Relaxed surfaces of B6CBe (C2/m)

Miller indices refer to the conventional cell with roughly a = 9.7 Å, b = 5.6 Å, c = 5.2 Å, beta = 128.3°. A slab's termination, or an adsorbate's site, needn't be the most stable one. Unless it was free, the lattice is the bulk crystal's, which may come from another functional.

A (10-1) slab (48 B, 8 Be and 8 C atoms), relaxed in r2SCAN:
64
Lattice="5.6273 0 0 0 7.6809 0 0 0 22.7129" pbc="T T F"
Be 0 2.853 6.828
B 0 6.11 7.011
B 1.415 7.205 6.985
B 4.212 7.205 6.985
B 0.889 1.14 7.079
B 4.738 1.14 7.079
B 2.814 3.674 7.284
C 0 4.593 7.277
C 2.814 6.6 7.336
Be 2.814 0.608 7.9
B 1.856 2.413 7.851
B 3.772 2.413 7.851
B 1.337 4.143 8.011
B 4.291 4.143 8.011
B 2.814 5.16 8.011
B 0 7.524 8
Be 2.814 6.662 9.202
B 2.814 2.026 9.431
B 1.362 3.079 9.482
B 4.265 3.079 9.482
B 0 7.311 9.65
B 1.895 4.801 9.652
B 3.732 4.801 9.652
C 2.814 0.531 9.905
C 0 2.593 10.131
B 2.814 3.504 10.483
B 0.916 6.041 10.484
B 4.711 6.041 10.484
B 1.46 0.066 10.625
B 4.167 0.066 10.625
B 0 1.085 10.64
Be 0 4.205 10.791
Be 0 2.555 11.922
B 0 5.674 12.073
B 1.46 6.693 12.088
B 4.167 6.693 12.088
B 0.916 0.718 12.228
B 4.711 0.718 12.228
B 2.814 3.256 12.23
C 0 4.167 12.582
C 2.814 6.228 12.808
B 1.895 1.959 13.061
B 3.732 1.959 13.061
B 0 7.129 13.063
B 1.362 3.68 13.231
B 4.265 3.68 13.231
B 2.814 4.734 13.282
Be 2.814 0.098 13.51
B 2.814 1.6 14.702
B 1.337 2.616 14.702
B 4.291 2.616 14.702
B 0 6.916 14.713
Be 2.814 6.152 14.813
B 1.856 4.347 14.862
B 3.772 4.347 14.862
C 2.814 0.16 15.376
C 0 2.166 15.436
B 2.814 3.086 15.429
B 0.889 5.62 15.634
B 4.738 5.62 15.634
B 0 0.65 15.702
B 1.415 7.235 15.728
B 4.212 7.235 15.728
Be 0 3.906 15.885

A (001) slab (36 B, 6 Be and 6 C atoms), relaxed in r2SCAN with the first 16 atoms held:
48
Lattice="5.5923 0 0 2.761 4.8632 0 0 0 25.0642" pbc="T T F"
B 4.701 0.533 10.85
B 2.784 3.825 10.85
B 0.898 0.523 10.875
Be 4.707 2.74 11.491
Be 6.408 3.731 11.568
B 1.864 1.085 12.184
B 3.653 1.075 12.209
B 2.739 2.646 12.209
C 5.55 3.231 12.984
B 6.901 2.436 13.28
B 5.525 4.799 13.28
B 4.219 2.456 13.362
B 1.305 0.76 13.837
B 4.215 0.78 13.919
B 2.76 3.28 13.919
C 8.327 4.848 14.214
B 5.639 2.324 6.96
B 6.412 3.733 7
B 4.806 3.757 6.96
Be 1.809 1.053 7.256
Be 3.828 2.228 7.466
B 5.56 1.034 8.094
B 3.644 4.324 8.094
B 7.492 4.362 8.058
C 2.787 1.622 8.719
B 4.134 0.823 9.132
B 2.757 3.189 9.132
B 1.459 0.849 9.199
B 6.892 4.013 9.7
B 5.591 1.673 9.792
B 4.216 4.036 9.792
C 5.566 3.241 10.082
B 2.785 0.563 14.966
B 1.864 2.144 14.966
B 3.654 2.127 14.996
Be 7.392 4.304 15.594
Be 0.869 0.506 15.784
B 4.589 2.672 16.307
B 6.421 2.663 16.316
B 5.486 4.269 16.316
C 8.29 4.826 17.227
B 5.514 1.535 17.367
B 4.057 4.038 17.367
B 6.93 4.035 17.456
B 3.973 2.313 17.864
B 2.721 0.068 17.952
B 1.403 2.333 17.952
C 2.701 1.572 18.24

A (40-1) slab (60 B, 10 Be and 10 C atoms), relaxed in r2SCAN:
80
Lattice="5.6273 0 0 2.8137 8.4253 0 0 0 24.8394" pbc="T T F"
Be 3.872 6.906 7.128
Be 7.394 6.906 7.127
B 4.233 5.083 7.229
B 7.033 5.082 7.23
B 5.633 6.152 7.209
B 4.726 3.489 7.303
B 6.54 3.488 7.302
C 2.819 8.236 7.345
B 2.819 0.929 7.419
C 2.819 5.513 7.892
B 1.304 0.372 8.045
B 4.335 0.372 8.045
B 1.863 2.208 8.004
B 3.776 2.208 8.005
B 5.633 7.729 8.048
B 5.633 4.744 8.261
Be 5.633 2.987 8.995
B 2.819 5.542 9.491
B 1.357 1.342 9.581
B 4.282 1.341 9.581
B 2.819 2.471 9.559
B 4.72 8.037 9.623
B 6.546 8.037 9.623
C 5.633 4.695 9.805
C 5.633 1.801 10.283
B 2.819 3.982 10.412
B 2.819 0.958 10.5
B 4.253 5.088 10.462
B 7.013 5.088 10.462
B 3.736 6.823 10.452
B 7.53 6.823 10.452
Be 5.633 3.47 11.027
Be 5.633 7.632 11.435
B 5.633 1.706 11.87
B 1.914 4.27 11.963
B 3.724 4.27 11.963
B 4.262 6.012 11.991
B 7.004 6.012 11.991
B 2.819 7.124 11.969
C 2.819 0.886 12.092
C 5.633 6.434 12.696
B 5.633 0.197 12.819
B 1.448 1.308 12.796
B 4.191 1.308 12.796
B 4.728 3.051 12.824
B 6.538 3.051 12.824
B 2.819 5.614 12.917
Be 5.633 8.113 13.353
Be 2.819 3.851 13.76
B 0.922 0.497 14.335
B 4.717 0.497 14.335
B 1.439 2.232 14.325
B 4.199 2.232 14.325
B 5.633 6.362 14.287
B 5.633 3.338 14.375
C 2.819 5.519 14.504
C 2.819 2.625 14.983
B 5.633 4.849 15.228
B 4.17 5.979 15.207
B 7.095 5.979 15.207
B 4.72 7.709 15.165
B 6.546 7.709 15.165
B 5.633 1.778 15.297
Be 2.819 4.333 15.792
B 2.819 2.576 16.526
B 4.118 6.948 16.742
B 7.148 6.948 16.742
B 5.633 8.017 16.74
B 4.677 5.113 16.783
B 6.59 5.113 16.783
C 5.633 1.807 16.895
B 5.633 6.392 17.368
C 2.819 7.509 17.443
B 1.913 3.832 17.485
B 3.726 3.832 17.485
B 2.819 1.168 17.579
B 1.42 2.238 17.558
B 4.219 2.238 17.558
Be 1.058 0.414 17.659
Be 4.581 0.414 17.66

A (22-1) slab (60 B, 10 Be and 10 C atoms), relaxed in r2SCAN:
80
Lattice="5.5923 0 0 2.763 8.442 0 0 0 23.9799" pbc="T T F"
Be 4.506 6.19 6.709
Be 6.612 6.181 6.766
B 2.763 6.957 6.844
B 6.951 8.025 6.85
B 0.854 1.203 6.884
C 5.552 4.858 6.928
B 4.136 8.015 6.861
B 4.708 1.2 6.969
B 2.762 3.757 6.996
B 1.817 2.478 7.537
C 5.549 7.582 7.479
B 3.698 2.468 7.579
B 4.261 4.294 7.638
B 6.839 4.282 7.635
B 2.757 5.369 7.658
B 8.339 8.399 7.883
Be 4.843 1.456 8.918
B 2.727 2.196 9.139
B 1.289 3.311 9.144
B 5.541 7.51 9.09
B 4.213 3.352 9.186
B 1.857 5.036 9.241
B 3.661 5.049 9.224
C 2.747 8.387 9.441
C 5.553 2.833 9.852
B 2.775 0.631 10.037
B 4.639 6.218 10.012
B 6.432 6.25 10.02
B 2.747 3.738 10.089
B 4.089 7.898 10.057
B 6.969 7.977 10.088
Be 0.716 1.318 10.287
Be 1.915 5.222 11.43
B 5.521 2.821 11.452
B 1.879 0.305 11.606
B 3.658 0.341 11.598
B 5.506 5.927 11.555
B 4.082 7.011 11.572
B 6.976 7.099 11.612
C 2.73 3.711 11.696
C 2.724 6.58 12.284
B 0.812 1.544 12.374
B 4.626 1.508 12.382
B 4.071 3.192 12.368
B 1.373 3.28 12.408
B 5.541 4.364 12.425
Be 3.54 5.069 12.549
B 5.526 7.47 12.528
Be 1.976 0.531 13.693
B 5.509 1.218 13.942
B 4.078 2.314 13.892
B 1.366 2.393 13.922
B 2.707 6.553 13.891
B 4.615 4.041 13.96
B 6.408 4.073 13.967
C 5.494 7.458 14.127
C 2.708 1.903 14.539
B 3.597 5.255 14.739
B 1.794 5.242 14.755
B 6.834 6.939 14.794
B 4.165 6.98 14.836
B 2.727 8.095 14.841
B 5.506 2.78 14.889
Be 3.441 0.393 15.062
B 2.708 1.892 16.097
B 2.697 4.921 16.322
B 4.208 6.009 16.345
B 6.786 5.997 16.342
B 3.638 7.813 16.443
B 7.349 7.823 16.401
C 5.498 2.709 16.501
B 3.576 0.649 17.011
B 2.692 6.534 16.984
B 1.838 0.646 17.096
B 1.318 2.276 17.119
B 4.096 2.266 17.13
B 2.692 3.334 17.136
C 5.495 5.433 17.052
Be 4.435 4.11 17.214
Be 6.541 4.101 17.271
